Relaxed surfaces of SbIBa2 (R-3m)

Miller indices refer to the conventional cell with roughly a = 4.9 Å, c = 24.6 Å. A slab's termination, or an adsorbate's site, needn't be the most stable one. Unless it was free, the lattice is the bulk crystal's, which may come from another functional.

A (0001) slab (8 Ba, 4 I and 4 Sb atoms), relaxed in r2SCAN:
16
Lattice="5.0826 0 0 0 8.8033 0 0 0 32.4127" pbc="T T F"
I 0 0.128 8.107
Ba 2.541 7.509 10.159
Ba 0 2.786 10.371
Sb 0 5.868 11.928
Sb 2.541 1.466 12.187
Ba 2.541 4.481 13.796
Ba 0 8.723 13.898
I 0 2.974 16.18
I 2.541 7.297 16.233
Ba 2.541 1.547 18.515
Ba 0 5.789 18.617
Sb 0 0.001 20.226
Sb 2.541 4.403 20.484
Ba 2.541 7.485 22.042
Ba 0 2.762 22.253
I 2.541 1.339 24.306

A (0001) slab (4 Ba, 2 I and 2 Sb atoms), relaxed in r2SCAN with the first 3 atoms held:
8
Lattice="5.0826 0 0 -2.5413 4.4016 0 0 0 30.0555" pbc="T T F"
Sb 2.541 1.467 12.053
Ba 0 0 13.849
I 0 2.934 16.206
I 0 0 8.101
Ba 0 2.934 9.911
Ba 2.541 1.467 18.369
Sb 0 0 20.297
Ba 0 2.934 21.974

A (10-14) slab (8 Ba, 4 I and 4 Sb atoms), relaxed in r2SCAN:
16
Lattice="5.0826 0 0 0 10.1705 0 0 0 26.9085" pbc="T T F"
I 2.541 2.599 8.091
Ba 0 5.381 8.056
Sb 2.541 7.573 8.078
Ba 0 9.902 8.249
Ba 2.541 7.856 11.502
I 0 5.079 11.655
Sb 0 10.164 11.664
Ba 2.541 2.301 11.804
Ba 0 0.239 15.105
Sb 2.541 2.547 15.245
I 2.541 7.631 15.253
Ba 0 4.855 15.407
Ba 2.541 2.808 18.659
Sb 0 5.137 18.831
I 0 10.111 18.817
Ba 2.541 7.329 18.853

A (10-17) slab (24 Ba, 12 I and 12 Sb atoms), relaxed in r2SCAN:
48
Lattice="10.1652 0 0 -2.5413 13.209 0 0 0 32.4076" pbc="T T F"
I -0.002 7.529 7.96
Ba 2.397 5.057 8.843
Ba 7.77 5.053 8.845
Sb 5.077 2.889 9.269
Sb 0.006 2.751 9.438
Ba 2.589 0.706 9.93
Ba 7.577 0.725 9.944
I 2.576 11.337 10.739
I 7.583 11.336 10.692
Ba -0.005 8.644 11.42
Ba 5.088 8.706 11.654
Sb 2.554 6.391 12
Sb 7.612 6.383 12.004
Ba 5.079 4.121 12.483
Ba 0.004 4.12 12.587
I 2.565 1.483 13.465
I 7.602 1.489 13.472
Ba 7.626 12.053 14.315
Ba 2.541 12.064 14.385
Sb 0 9.785 14.754
Sb 5.084 9.783 14.856
Ba 2.52 7.52 15.251
Ba 7.646 7.518 15.255
I 0.003 4.897 16.228
I 5.08 4.889 16.18
Ba 2.562 2.267 17.156
Ba 7.601 2.269 17.153
Sb 10.163 0.004 17.551
Sb 5.083 0.002 17.653
Ba 0 10.932 18.022
Ba 5.081 10.943 18.092
I 2.518 8.304 18.943
I 7.646 8.298 18.936
Ba 5.079 5.666 19.82
Ba 0.003 5.666 19.924
Sb 2.528 3.396 20.407
Sb 7.636 3.404 20.403
Ba -0.005 1.08 20.754
Ba 5.088 1.142 20.987
I -0.035 11.658 21.669
I 5.123 11.659 21.715
Ba 2.494 9.081 22.477
Ba 7.67 9.061 22.464
Sb 5.076 7.036 22.969
Sb 0.005 6.898 23.139
Ba 2.685 4.729 23.565
Ba 7.478 4.733 23.562
I 5.085 2.258 24.448

A (1 0 -1 10) slab (14 Ba, 7 I and 7 Sb atoms), relaxed in r2SCAN:
28
Lattice="5.0826 0 0 0 16.8602 0 0 0 30.4912" pbc="T T F"
Ba 0 8.774 8.033
Sb 2.541 6.741 8.813
I 0 15.283 8.892
Ba 0 4.726 9.809
Ba 2.541 13.118 10.046
Sb 0 10.752 10.755
I 2.541 2.399 10.963
Ba 2.541 8.646 11.751
Ba 0 16.728 12.169
I 0 6.18 13.09
Sb 2.541 14.552 13.115
Ba 0 12.406 13.85
Ba 2.541 3.682 14.415
Sb 0 1.539 15.246
I 2.541 9.969 15.246
Ba 2.541 16.256 16.076
Ba 0 7.532 16.641
Sb 2.541 5.386 17.376
I 0 13.758 17.402
Ba 0 3.209 18.322
Ba 2.541 11.292 18.74
I 2.541 0.679 19.529
Sb 0 9.185 19.736
Ba 2.541 6.82 20.445
Ba 0 15.211 20.682
I 0 4.654 21.599
Sb 2.541 13.196 21.678
Ba 0 11.163 22.458
